Relaxed crystal structures

SmGd3Al4O12 (Pm), relaxed in r2SCAN:
{"group": "Pm", "cell": {"a": 5.255, "b": 7.451, "c": 5.301, "beta": 90.07}, "sites": [["Sm", "1a", -0.0011, 0, -0.006], ["Gd", "1a", 0.4819, 0, 0.4969], ["Gd", "1b", 0.4989, 0.5, 0.4212], ["Gd", "1b", 0.9821, 0.5, 0.9203], ["Al", "2c", 0.4904, 0.2506, 0.9589], ["Al", "2c", 0.991, 0.2506, 0.4585], ["O", "1a", 0.5595, 0, 0.9436], ["O", "1a", 0.9174, 0, 0.4478], ["O", "1b", 0.0638, 0.5, 0.4723], ["O", "1b", 0.4172, 0.5, 0.9749], ["O", "2c", 0.2088, 0.2134, 0.7413], ["O", "2c", 0.2745, 0.211, 0.2432], ["O", "2c", 0.7081, 0.2894, 0.6754], ["O", "2c", 0.7742, 0.289, 0.1747]]}

Zn2FeAl3O8 (R-3m), relaxed in r2SCAN:
{"group": "R-3m", "cell": {"a": 5.743, "c": 14.311}, "sites": [["Zn", "6c", 0, 0, 0.3743], ["Fe", "3a", 0, 0, 0], ["Al", "9d", 0.5, 0, 0.5], ["O", "6c", 0, 0, 0.2362], ["O", "18h", 0.1515, 0.8485, 0.0926]]}

Ca2GaAlO5 (Ima2), relaxed in r2SCAN:
{"group": "Ima2", "cell": {"a": 14.317, "b": 5.565, "c": 5.325}, "sites": [["Ca", "8c", 0.1088, 0.0294, 0], ["Ga", "4a", 0, 0, 0.491], ["Al", "4b", 0.25, 0.576, 0.036], ["O", "4b", 0.25, 0.6464, 0.3661], ["O", "8c", 0.0146, 0.7466, 0.2427], ["O", "8c", 0.1449, 0.0689, 0.4692]]}
